Relaxed crystal structures

SrCa16Cu31O63F (P1), relaxed in r2SCAN+U:
{"group": "P1", "cell": {"a": 12.788, "b": 10.251, "c": 11.013, "alpha": 104.18, "beta": 62.69, "gamma": 96.33}, "sites": [["Sr", "1a", -0.002, 1.0016, 0.9948], ["Ca", "1a", 0.1833, 0.2949, 0.0105], ["Cu", "1a", 0.376, 0.2509, 0.1244], ["Cu", "1a", 0.7491, 0.4964, 0.2497], ["Cu", "1a", 0.1258, 0.7514, 0.3735], ["Cu", "1a", 0.4995, -0.0005, 0.5], ["Cu", "1a", 0.8756, 0.2489, 0.6261], ["Cu", "1a", 0.2511, 0.5047, 0.7496], ["Cu", "1a", 0.6235, 0.7471, 0.8746], ["Cu", "1a", 0.8721, 0.2538, 0.1307], ["Cu", "1a", 0.2514, 0.5049, 0.2512], ["Cu", "1a", 0.6188, 0.7453, 0.3776], ["Cu", "1a", 0.001, 0.0006, 0.5005], ["Cu", "1a", 0.3815, 0.2548, 0.6213], ["Cu", "1a", 0.7482, 0.493, 0.7475], ["Cu", "1a", 0.126, 0.7473, 0.8711], ["Cu", "1a", 0.5003, -0.0006, -0.0006], ["Cu", "1a", 0.9356, 0.1341, 0.3258], ["Cu", "1a", 0.3149, 0.3781, 0.4361], ["Cu", "1a", 0.6849, 0.6211, 0.5631], ["Cu", "1a", 0.0597, 0.8643, 0.677], ["Cu", "1a", 0.4391, 0.1267, 0.8118], ["Cu", "1a", 0.8141, 0.3689, 0.9364], ["Cu", "1a", 0.1858, 0.631, 0.0635], ["Cu", "1a", 0.561, 0.8728, 0.1874], ["Cu", "1a", 0.7428, 0.9904, 0.2585], ["Cu", "1a", 0.1276, 0.2525, 0.3748], ["Cu", "1a", 0.4999, 0.5003, 0.4991], ["Cu", "1a", 0.8732, 0.7479, 0.6264], ["Cu", "1a", 0.2572, 0.011, 0.7432], ["Cu", "1a", 0.624, 0.2485, 0.8744], ["Cu", "1a", 0.0002, 0.4998, 0.0002], ["Cu", "1a", 0.376, 0.7496, 0.1242], ["Ca", "1a", 0.8224, 0.7112, 0.9843], ["Ca", "1a", 0.5471, 0.5281, 0.1395], ["Ca", "1a", 0.4542, 0.472, 0.8591], ["Ca", "1a", 0.9142, 0.7775, 0.2719], ["Ca", "1a", 0.0874, 0.2224, 0.7284], ["Ca", "1a", 0.3, 0.031, 0.3874], ["Ca", "1a", 0.6987, 0.9652, 0.6126], ["Ca", "1a", 0.6688, 0.2804, 0.5162], ["Ca", "1a", 0.3286, 0.7204, 0.4842], ["Ca", "1a", 0.0463, 0.5316, 0.6413], ["Ca", "1a", 0.9535, 0.4716, 0.3605], ["Ca", "1a", 0.4194, 0.7832, 0.766], ["Ca", "1a", 0.5804, 0.2154, 0.2321], ["Ca", "1a", 0.794, 0.0228, 0.8838], ["Ca", "1a", 0.2101, 0.9698, 0.11], ["O", "1a", 0.1402, 0.1289, 0.8578], ["O", "1a", 0.8647, 0.8787, 0.1461], ["O", "1a", 0.487, 0.3414, 0.9961], ["O", "1a", 0.513, 0.6566, 0.0033], ["O", "1a", 0.8606, 0.5858, 0.1213], ["O", "1a", 0.1402, 0.4151, 0.8783], ["O", "1a", 0.2376, 0.8412, 0.2441], ["O", "1a", 0.7627, 0.1577, 0.7529], ["O", "1a", 0.6097, 0.0943, 0.3735], ["O", "1a", 0.3889, 0.905, 0.6269], ["O", "1a", 0.9869, 0.3395, 0.4959], ["O", "1a", 0.0137, 0.6603, 0.5038], ["O", "1a", 0.3632, 0.5942, 0.6214], ["O", "1a", 0.6366, 0.4061, 0.3771], ["O", "1a", 0.7332, 0.8369, 0.7448], ["O", "1a", 0.2648, 0.1602, 0.2529], ["F", "1a", 0.0673, 0.1364, 0.1521], ["O", "1a", 0.9345, 0.8633, 0.8428], ["O", "1a", 0.424, 0.3542, 0.2508], ["O", "1a", 0.5754, 0.6441, 0.7481], ["O", "1a", 0.7948, 0.601, 0.3784], ["O", "1a", 0.2054, 0.3993, 0.6211], ["O", "1a", 0.1771, 0.854, 0.4974], ["O", "1a", 0.8228, 0.1451, 0.5026], ["O", "1a", 0.5478, 0.1026, 0.6273], ["O", "1a", 0.4524, 0.8961, 0.372], ["O", "1a", 0.9249, 0.3492, 0.7521], ["O", "1a", 0.0756, 0.6494, 0.2478], ["O", "1a", 0.296, 0.6105, 0.8784], ["O", "1a", 0.7042, 0.3899, 0.1212], ["O", "1a", 0.6701, 0.8511, 0.0022], ["O", "1a", 0.3285, 0.1479, 0.9969], ["O", "1a", 0.7817, 0.0992, 0.1271], ["O", "1a", 0.2156, 0.9031, 0.8758], ["O", "1a", 0.1479, 0.3659, 0.2578], ["O", "1a", 0.8507, 0.6313, 0.7408], ["O", "1a", 0.5183, 0.6043, 0.3775], ["O", "1a", 0.4814, 0.3964, 0.6209], ["O", "1a", 0.8946, 0.8617, 0.5103], ["O", "1a", 0.1069, 0.1399, 0.4914], ["O", "1a", 0.2872, 0.1093, 0.6137], ["O", "1a", 0.7133, 0.8903, 0.3862], ["O", "1a", 0.6428, 0.355, 0.7541], ["O", "1a", 0.3565, 0.6427, 0.2449], ["O", "1a", 0.0198, 0.6087, 0.8809], ["O", "1a", 0.9809, 0.3897, 0.1193], ["O", "1a", 0.3964, 0.859, 0.0044], ["O", "1a", 0.6047, 0.139, 0.9936], ["O", "1a", 0.8957, 0.2394, 0.9495], ["O", "1a", 0.1043, 0.7611, 0.052], ["O", "1a", 0.27, 0.5034, 0.0742], ["O", "1a", 0.7312, 0.4966, 0.9246], ["O", "1a", 0.6375, 0.7398, 0.2], ["O", "1a", 0.3652, 0.2615, 0.7982], ["O", "1a", 0.0132, -0.0042, 0.3267], ["O", "1a", 0.987, 1.0083, 0.6744], ["O", "1a", 0.398, 0.25, 0.4453], ["O", "1a", 0.6015, 0.749, 0.5539], ["O", "1a", 0.7663, 0.49, 0.5717], ["O", "1a", 0.2328, 0.5082, 0.4272], ["O", "1a", 0.1438, 0.7399, 0.694], ["O", "1a", 0.8562, 0.2613, 0.3082], ["O", "1a", 0.5172, 0.9936, 0.8231], ["O", "1a", 0.4823, 0.0054, 0.1762]]}

SrCa15SmCu31O64 (P1), relaxed in r2SCAN+U:
{"group": "P1", "cell": {"a": 12.784, "b": 10.258, "c": 11.013, "alpha": 104.01, "beta": 62.7, "gamma": 96.17}, "sites": [["Sr", "1a", 0.9986, 0.9961, 0.9988], ["Sm", "1a", 0.1774, 0.2899, 0.018], ["Cu", "1a", 0.3777, 0.252, 0.1265], ["Cu", "1a", 0.7493, 0.4961, 0.2498], ["Cu", "1a", 0.1258, 0.7515, 0.3733], ["Cu", "1a", 0.4996, 0.0002, 0.5003], ["Cu", "1a", 0.8746, 0.248, 0.6262], ["Cu", "1a", 0.2518, 0.5041, 0.7498], ["Cu", "1a", 0.6236, 0.7478, 0.8745], ["Cu", "1a", 0.8732, 0.2529, 0.1305], ["Cu", "1a", 0.2524, 0.5068, 0.2521], ["Cu", "1a", 0.6185, 0.7452, 0.3781], ["Cu", "1a", 0.0004, 0.0004, 0.4996], ["Cu", "1a", 0.3807, 0.2548, 0.6226], ["Cu", "1a", 0.7482, 0.4929, 0.7477], ["Cu", "1a", 0.1271, 0.7458, 0.8693], ["Cu", "1a", 0.5003, 0, 0.0001], ["Cu", "1a", 0.9412, 0.1358, 0.3214], ["Cu", "1a", 0.3153, 0.3783, 0.4369], ["Cu", "1a", 0.6848, 0.6218, 0.5634], ["Cu", "1a", 0.0594, 0.864, 0.6767], ["Cu", "1a", 0.439, 0.1276, 0.8131], ["Cu", "1a", 0.8149, 0.3685, 0.9362], ["Cu", "1a", 0.1861, 0.6323, 0.0633], ["Cu", "1a", 0.5612, 0.8727, 0.1874], ["Cu", "1a", 0.7423, 0.99, 0.2588], ["Cu", "1a", 0.1272, 0.2521, 0.3744], ["Cu", "1a", 0.5001, 0.4998, 0.4998], ["Cu", "1a", 0.873, 0.7483, 0.6264], ["Cu", "1a", 0.2571, 0.0089, 0.7418], ["Cu", "1a", 0.6243, 0.249, 0.8755], ["Cu", "1a", 0.0003, 0.5002, 0.0005], ["Cu", "1a", 0.3764, 0.7507, 0.1243], ["Ca", "1a", 0.8217, 0.71, 0.9833], ["Ca", "1a", 0.5481, 0.5284, 0.1396], ["Ca", "1a", 0.4562, 0.4732, 0.8585], ["Ca", "1a", 0.9136, 0.7786, 0.2726], ["Ca", "1a", 0.0852, 0.2208, 0.7272], ["Ca", "1a", 0.2999, 0.0303, 0.3873], ["Ca", "1a", 0.7005, 0.9687, 0.6124], ["Ca", "1a", 0.6711, 0.2794, 0.5158], ["Ca", "1a", 0.3289, 0.7203, 0.4839], ["Ca", "1a", 0.0458, 0.531, 0.6412], ["Ca", "1a", 0.9511, 0.4717, 0.3636], ["Ca", "1a", 0.4195, 0.7844, 0.7671], ["Ca", "1a", 0.582, 0.2153, 0.2324], ["Ca", "1a", 0.7952, 0.0232, 0.8845], ["Ca", "1a", 0.2046, 0.9741, 0.1154], ["O", "1a", 0.1392, 0.127, 0.8582], ["O", "1a", 0.8602, 0.8736, 0.1455], ["O", "1a", 0.4872, 0.3426, 0.9973], ["O", "1a", 0.5131, 0.6573, 0.003], ["O", "1a", 0.8608, 0.5856, 0.1211], ["O", "1a", 0.141, 0.414, 0.8795], ["O", "1a", 0.2377, 0.8412, 0.244], ["O", "1a", 0.7626, 0.1579, 0.7549], ["O", "1a", 0.61, 0.0953, 0.3747], ["O", "1a", 0.3891, 0.9049, 0.6262], ["O", "1a", 0.9868, 0.3395, 0.4966], ["O", "1a", 0.0135, 0.6603, 0.5035], ["O", "1a", 0.3632, 0.5939, 0.6219], ["O", "1a", 0.6369, 0.4063, 0.3778], ["O", "1a", 0.7332, 0.8379, 0.745], ["O", "1a", 0.2668, 0.1623, 0.2554], ["O", "1a", 0.0656, 0.1376, 0.1528], ["O", "1a", 0.9343, 0.8622, 0.842], ["O", "1a", 0.4254, 0.3551, 0.2522], ["O", "1a", 0.5754, 0.6451, 0.7483], ["O", "1a", 0.7945, 0.6014, 0.3784], ["O", "1a", 0.2059, 0.3991, 0.6219], ["O", "1a", 0.1772, 0.8537, 0.497], ["O", "1a", 0.8243, 0.1455, 0.5012], ["O", "1a", 0.5463, 0.1041, 0.6286], ["O", "1a", 0.4531, 0.8967, 0.3722], ["O", "1a", 0.9248, 0.3492, 0.7518], ["O", "1a", 0.0758, 0.6496, 0.2474], ["O", "1a", 0.2965, 0.6105, 0.8781], ["O", "1a", 0.7049, 0.3896, 0.1214], ["O", "1a", 0.67, 0.8511, 0.0022], ["O", "1a", 0.3292, 0.1498, 0.999], ["O", "1a", 0.7826, 0.0991, 0.1271], ["O", "1a", 0.2179, 0.9004, 0.8727], ["O", "1a", 0.1491, 0.3686, 0.259], ["O", "1a", 0.8504, 0.6311, 0.7406], ["O", "1a", 0.5184, 0.604, 0.3784], ["O", "1a", 0.4812, 0.3955, 0.6217], ["O", "1a", 0.8941, 0.8617, 0.5099], ["O", "1a", 0.1067, 0.1393, 0.4902], ["O", "1a", 0.2868, 0.1094, 0.614], ["O", "1a", 0.7119, 0.8907, 0.3873], ["O", "1a", 0.6427, 0.3551, 0.7549], ["O", "1a", 0.3579, 0.6437, 0.2446], ["O", "1a", 0.0204, 0.6079, 0.8801], ["O", "1a", 0.9814, 0.3909, 0.1203], ["O", "1a", 0.3959, 0.8606, 0.0053], ["O", "1a", 0.6043, 0.1395, 0.995], ["O", "1a", 0.897, 0.2393, 0.9489], ["O", "1a", 0.1042, 0.7608, 0.0508], ["O", "1a", 0.2696, 0.5025, 0.074], ["O", "1a", 0.7313, 0.4961, 0.9246], ["O", "1a", 0.6364, 0.7387, 0.2005], ["O", "1a", 0.3621, 0.2623, 0.8017], ["O", "1a", 0.0145, 0.9929, 0.3247], ["O", "1a", 0.9871, 0.0083, 0.6739], ["O", "1a", 0.3985, 0.25, 0.4463], ["O", "1a", 0.6012, 0.7498, 0.5544], ["O", "1a", 0.7656, 0.4902, 0.5722], ["O", "1a", 0.2338, 0.509, 0.4277], ["O", "1a", 0.144, 0.739, 0.6929], ["O", "1a", 0.856, 0.261, 0.3073], ["O", "1a", 0.5174, 0.9947, 0.8234], ["O", "1a", 0.4825, 0.0057, 0.1766]]}

Ca16NdCu31O64 (P-1), relaxed in r2SCAN+U:
{"group": "P-1", "cell": {"a": 12.759, "b": 10.263, "c": 11.025, "alpha": 104, "beta": 62.6, "gamma": 96.28}, "sites": [["Nd", "1a", 0, 0, 0], ["Cu", "1f", 0.5, 0, 0.5], ["Cu", "1b", 0, 0, 0.5], ["Cu", "1d", 0.5, 0, 0], ["Cu", "1h", 0.5, 0.5, 0.5], ["Cu", "1c", 0, 0.5, 0], ["Cu", "2i", 0.3767, 0.2522, 0.1252], ["Cu", "2i", 0.7489, 0.4959, 0.25], ["Cu", "2i", 0.1256, 0.7515, 0.3736], ["Cu", "2i", 0.8744, 0.2562, 0.1311], ["Cu", "2i", 0.2519, 0.5063, 0.2518], ["Cu", "2i", 0.619, 0.7452, 0.3777], ["Cu", "2i", 0.9403, 0.1355, 0.3229], ["Cu", "2i", 0.3155, 0.3783, 0.4363], ["Cu", "2i", 0.4389, 0.1272, 0.8124], ["Cu", "2i", 0.8148, 0.3686, 0.9364], ["Cu", "2i", 0.7447, 0.9891, 0.2575], ["Cu", "2i", 0.1272, 0.2524, 0.3742], ["Cu", "2i", 0.624, 0.2495, 0.8756], ["Ca", "2i", 0.1788, 0.2917, 0.017], ["Ca", "2i", 0.5471, 0.5283, 0.1399], ["Ca", "2i", 0.9142, 0.7764, 0.2732], ["Ca", "2i", 0.2996, 0.0312, 0.3878], ["Ca", "2i", 0.6708, 0.2801, 0.5163], ["Ca", "2i", 0.0464, 0.5297, 0.6394], ["Ca", "2i", 0.4198, 0.784, 0.7672], ["Ca", "2i", 0.7934, 0.0236, 0.8831], ["O", "2i", 0.1345, 0.1256, 0.8573], ["O", "2i", 0.4871, 0.3431, 0.997], ["O", "2i", 0.8599, 0.5861, 0.1213], ["O", "2i", 0.2376, 0.8419, 0.245], ["O", "2i", 0.6122, 0.0934, 0.3718], ["O", "2i", 0.9866, 0.34, 0.4966], ["O", "2i", 0.3635, 0.5947, 0.6224], ["O", "2i", 0.7335, 0.838, 0.7452], ["O", "2i", 0.0628, 0.1321, 0.1523], ["O", "2i", 0.4251, 0.3548, 0.2512], ["O", "2i", 0.7942, 0.6007, 0.3787], ["O", "2i", 0.1766, 0.8536, 0.4976], ["O", "2i", 0.5471, 0.1034, 0.6274], ["O", "2i", 0.9245, 0.3497, 0.7519], ["O", "2i", 0.2952, 0.611, 0.8785], ["O", "2i", 0.6703, 0.8511, 0.0022], ["O", "2i", 0.7911, 0.0954, 0.1225], ["O", "2i", 0.1491, 0.3676, 0.2587], ["O", "2i", 0.5189, 0.604, 0.3779], ["O", "2i", 0.8939, 0.8607, 0.5095], ["O", "2i", 0.2861, 0.1101, 0.6141], ["O", "2i", 0.6427, 0.3558, 0.755], ["O", "2i", 0.0194, 0.6062, 0.8788], ["O", "2i", 0.3958, 0.86, 0.0048], ["O", "2i", 0.8976, 0.24, 0.9495], ["O", "2i", 0.269, 0.504, 0.075], ["O", "2i", 0.6376, 0.7397, 0.2002], ["O", "2i", 0.0138, 0.9926, 0.3258], ["O", "2i", 0.3986, 0.25, 0.4459], ["O", "2i", 0.766, 0.4911, 0.5728], ["O", "2i", 0.1436, 0.738, 0.6922], ["O", "2i", 0.5177, 0.9946, 0.8234]]}

Ca16SmCu31O64 (P-1), relaxed in r2SCAN+U:
{"group": "P-1", "cell": {"a": 12.744, "b": 10.265, "c": 11.025, "alpha": 104.02, "beta": 62.55, "gamma": 96.36}, "sites": [["Sm", "1a", 0, 0, 0], ["Cu", "1f", 0.5, 0, 0.5], ["Cu", "1b", 0, 0, 0.5], ["Cu", "1d", 0.5, 0, 0], ["Cu", "1h", 0.5, 0.5, 0.5], ["Cu", "1c", 0, 0.5, 0], ["Cu", "2i", 0.3765, 0.2519, 0.1251], ["Cu", "2i", 0.7488, 0.496, 0.25], ["Cu", "2i", 0.1256, 0.7513, 0.3736], ["Cu", "2i", 0.8755, 0.256, 0.1305], ["Cu", "2i", 0.2518, 0.5058, 0.2515], ["Cu", "2i", 0.6195, 0.7455, 0.3775], ["Cu", "2i", 0.94, 0.1349, 0.3224], ["Cu", "2i", 0.3155, 0.378, 0.4362], ["Cu", "2i", 0.4387, 0.1269, 0.8123], ["Cu", "2i", 0.8146, 0.3693, 0.9366], ["Cu", "2i", 0.7465, 0.989, 0.2564], ["Cu", "2i", 0.127, 0.2523, 0.3743], ["Cu", "2i", 0.6241, 0.2494, 0.8756], ["Ca", "2i", 0.1781, 0.2908, 0.017], ["Ca", "2i", 0.5471, 0.5286, 0.1399], ["Ca", "2i", 0.9149, 0.7763, 0.2727], ["Ca", "2i", 0.2993, 0.0312, 0.388], ["Ca", "2i", 0.6709, 0.28, 0.5161], ["Ca", "2i", 0.0464, 0.5297, 0.6393], ["Ca", "2i", 0.4199, 0.7839, 0.7671], ["Ca", "2i", 0.7942, 0.024, 0.8833], ["O", "2i", 0.1315, 0.1245, 0.8587], ["O", "2i", 0.4871, 0.343, 0.9969], ["O", "2i", 0.8599, 0.5863, 0.1214], ["O", "2i", 0.2375, 0.8421, 0.245], ["O", "2i", 0.6131, 0.0925, 0.3707], ["O", "2i", 0.9866, 0.3403, 0.4967], ["O", "2i", 0.3635, 0.5949, 0.6224], ["O", "2i", 0.7339, 0.8385, 0.7454], ["O", "2i", 0.0612, 0.1299, 0.1503], ["O", "2i", 0.4251, 0.3544, 0.2511], ["O", "2i", 0.7943, 0.6007, 0.3787], ["O", "2i", 0.1765, 0.8536, 0.4977], ["O", "2i", 0.5473, 0.1034, 0.6271], ["O", "2i", 0.9243, 0.3502, 0.7519], ["O", "2i", 0.2956, 0.6107, 0.8783], ["O", "2i", 0.6706, 0.8515, 0.0023], ["O", "2i", 0.7941, 0.0943, 0.1206], ["O", "2i", 0.149, 0.3668, 0.2582], ["O", "2i", 0.5192, 0.6041, 0.3779], ["O", "2i", 0.8942, 0.8604, 0.509], ["O", "2i", 0.2848, 0.1103, 0.6151], ["O", "2i", 0.643, 0.3557, 0.7549], ["O", "2i", 0.0193, 0.6055, 0.8783], ["O", "2i", 0.3957, 0.8599, 0.0046], ["O", "2i", 0.8976, 0.241, 0.9495], ["O", "2i", 0.2691, 0.5032, 0.0748], ["O", "2i", 0.6382, 0.7403, 0.2001], ["O", "2i", 0.014, 0.9929, 0.3258], ["O", "2i", 0.3984, 0.2496, 0.4459], ["O", "2i", 0.7659, 0.4915, 0.573], ["O", "2i", 0.1434, 0.7381, 0.6924], ["O", "2i", 0.5177, 0.9947, 0.8234]]}

Ca16SmCu31O64 (P-1), relaxed in r2SCAN+U:
{"group": "P-1", "cell": {"a": 11.488, "b": 11.452, "c": 9.445, "alpha": 90.07, "beta": 90.32, "gamma": 89.01}, "sites": [["Sm", "1a", 0, 0, 0], ["Cu", "1d", 0.5, 0, 0], ["Cu", "1c", 0, 0.5, 0], ["Cu", "1e", 0.5, 0.5, 0], ["Cu", "2i", 0.0064, 0.2557, 1.0011], ["Cu", "2i", 0.5074, 0.2533, -0.0003], ["Cu", "2i", 0.2551, 0.002, 0.4965], ["Cu", "2i", 0.2498, 0.5025, 0.4987], ["Cu", "2i", 0.2548, 0.2551, 0.4997], ["Cu", "2i", 0.2458, 0.7494, 0.5018], ["Cu", "2i", 0.1382, 0.1346, 0.2524], ["Cu", "2i", 0.3795, 0.1279, 0.2478], ["Cu", "2i", 0.6256, 0.125, 0.2508], ["Cu", "2i", 0.8735, 0.1179, 0.2607], ["Cu", "2i", 0.1228, 0.6284, 0.2488], ["Cu", "2i", 0.372, 0.6256, 0.2505], ["Cu", "2i", 0.6222, 0.622, 0.251], ["Cu", "2i", 0.8728, 0.6199, 0.2513], ["Ca", "2i", 0.0069, 0.1288, 0.6187], ["Ca", "2i", 0.5025, 0.1265, 0.6224], ["Ca", "2i", -0.0026, 0.6239, 0.6248], ["Ca", "2i", 0.4977, 0.6241, 0.6259], ["Ca", "2i", 0.2608, 0.1301, 0.8716], ["Ca", "2i", 0.743, 0.1209, 0.8711], ["Ca", "2i", 0.2465, 0.6277, 0.8743], ["Ca", "2i", 0.7467, 0.6213, 0.8765], ["O", "2i", 0.0933, 0.0289, 0.7975], ["O", "2i", 0.5683, 0.0121, 0.8254], ["O", "2i", 0.0691, 0.5157, 0.8255], ["O", "2i", 0.5706, 0.5111, 0.8259], ["O", "2i", 0.1807, 0.9917, 0.3253], ["O", "2i", 0.6715, 0.9856, 0.33], ["O", "2i", 0.1793, 0.4906, 0.3235], ["O", "2i", 0.6802, 0.4851, 0.3261], ["O", "2i", 0.8808, 0.1735, 0.0723], ["O", "2i", 0.372, 0.2014, 0.074], ["O", "2i", 0.8592, 0.69, 0.0768], ["O", "2i", 0.3555, 0.6965, 0.0762], ["O", "2i", 0.3919, 0.307, 0.5746], ["O", "2i", 0.8904, 0.3038, 0.5756], ["O", "2i", 0.3835, 0.8024, 0.5759], ["O", "2i", 0.8831, 0.798, 0.5733], ["O", "2i", 0.3246, 0.2658, 0.3241], ["O", "2i", 0.8265, 0.2631, 0.3236], ["O", "2i", 0.3169, 0.7629, 0.3279], ["O", "2i", 0.8141, 0.7554, 0.3262], ["O", "2i", 0.4367, 0.2414, 0.8242], ["O", "2i", 0.9338, 0.2335, 0.8279], ["O", "2i", 0.4221, 0.735, 0.8258], ["O", "2i", 0.922, 0.7293, 0.8253], ["O", "2i", 0.1134, 0.4501, 0.5742], ["O", "2i", 0.6132, 0.4461, 0.5759], ["O", "2i", 0.1196, 0.9412, 0.5614], ["O", "2i", 0.6096, 0.9431, 0.5779], ["O", "2i", 0.1685, 0.069, 0.0829], ["O", "2i", 0.6364, 0.0544, 0.0759], ["O", "2i", 0.1351, 0.559, 0.0734], ["O", "2i", 0.6373, 0.5502, 0.0771]]}

CaCu2O4 (I41/a), relaxed in HSEsol:
{"group": "I4_1/a", "origin": 2, "cell": {"a": 5.66, "c": 9.261}, "sites": [["Ca", "4a", 0, 0.25, 0.125], ["Cu", "8d", 0, 0, 0.5], ["O", "16f", 0.1406, 0.0227, 0.3253]]}

Ca16SmCu31O64 (P-1), relaxed in r2SCAN:
{"group": "P-1", "cell": {"a": 11.49, "b": 11.45, "c": 9.431, "alpha": 90.07, "beta": 90.32, "gamma": 89.04}, "sites": [["Sm", "1a", 0, 0, 0], ["Cu", "1d", 0.5, 0, 0], ["Cu", "1c", 0, 0.5, 0], ["Cu", "1e", 0.5, 0.5, 0], ["Cu", "2i", 0.0065, 0.2551, 0.0011], ["Cu", "2i", 0.5073, 0.2533, 0.9997], ["Cu", "2i", 0.2552, 0.0019, 0.4965], ["Cu", "2i", 0.2498, 0.5025, 0.4987], ["Cu", "2i", 0.2546, 0.255, 0.4997], ["Cu", "2i", 0.2459, 0.7492, 0.5018], ["Cu", "2i", 0.1381, 0.1344, 0.2523], ["Cu", "2i", 0.3795, 0.1279, 0.2479], ["Cu", "2i", 0.6255, 0.1251, 0.2508], ["Cu", "2i", 0.8736, 0.118, 0.2608], ["Cu", "2i", 0.1228, 0.6283, 0.2488], ["Cu", "2i", 0.3721, 0.6256, 0.2505], ["Cu", "2i", 0.6223, 0.622, 0.2509], ["Cu", "2i", 0.873, 0.62, 0.2513], ["Ca", "2i", 0.0068, 0.1288, 0.6187], ["Ca", "2i", 0.5024, 0.1264, 0.6225], ["Ca", "2i", 0.9975, 0.6239, 0.6249], ["Ca", "2i", 0.4977, 0.6241, 0.6259], ["Ca", "2i", 0.2607, 0.13, 0.8716], ["Ca", "2i", 0.7431, 0.1208, 0.8711], ["Ca", "2i", 0.2466, 0.6276, 0.8743], ["Ca", "2i", 0.7467, 0.6214, 0.8764], ["O", "2i", 0.0935, 0.0285, 0.7973], ["O", "2i", 0.5685, 0.0115, 0.8258], ["O", "2i", 0.0693, 0.5152, 0.8259], ["O", "2i", 0.5709, 0.5106, 0.8263], ["O", "2i", 0.1808, 0.9923, 0.3256], ["O", "2i", 0.6714, 0.9863, 0.3304], ["O", "2i", 0.179, 0.4911, 0.3239], ["O", "2i", 0.6799, 0.4857, 0.3266], ["O", "2i", 0.881, 0.1738, 0.073], ["O", "2i", 0.3725, 0.2017, 0.0746], ["O", "2i", 0.86, 0.6903, 0.0772], ["O", "2i", 0.3561, 0.6967, 0.0766], ["O", "2i", 0.3913, 0.3067, 0.5751], ["O", "2i", 0.8898, 0.3036, 0.5761], ["O", "2i", 0.383, 0.8021, 0.5763], ["O", "2i", 0.8827, 0.798, 0.5738], ["O", "2i", 0.3247, 0.2652, 0.3246], ["O", "2i", 0.8266, 0.2626, 0.3239], ["O", "2i", 0.3171, 0.7623, 0.3283], ["O", "2i", 0.8146, 0.7549, 0.3266], ["O", "2i", 0.4364, 0.242, 0.8248], ["O", "2i", 0.9335, 0.2341, 0.8283], ["O", "2i", 0.4219, 0.7355, 0.8263], ["O", "2i", 0.9219, 0.7301, 0.8257], ["O", "2i", 0.1139, 0.4503, 0.5746], ["O", "2i", 0.6137, 0.4464, 0.5764], ["O", "2i", 0.1203, 0.9411, 0.5619], ["O", "2i", 0.6101, 0.9433, 0.5782], ["O", "2i", 0.1686, 0.0689, 0.0831], ["O", "2i", 0.6358, 0.0543, 0.0764], ["O", "2i", 0.1346, 0.5587, 0.0739], ["O", "2i", 0.6368, 0.55, 0.0775]]}
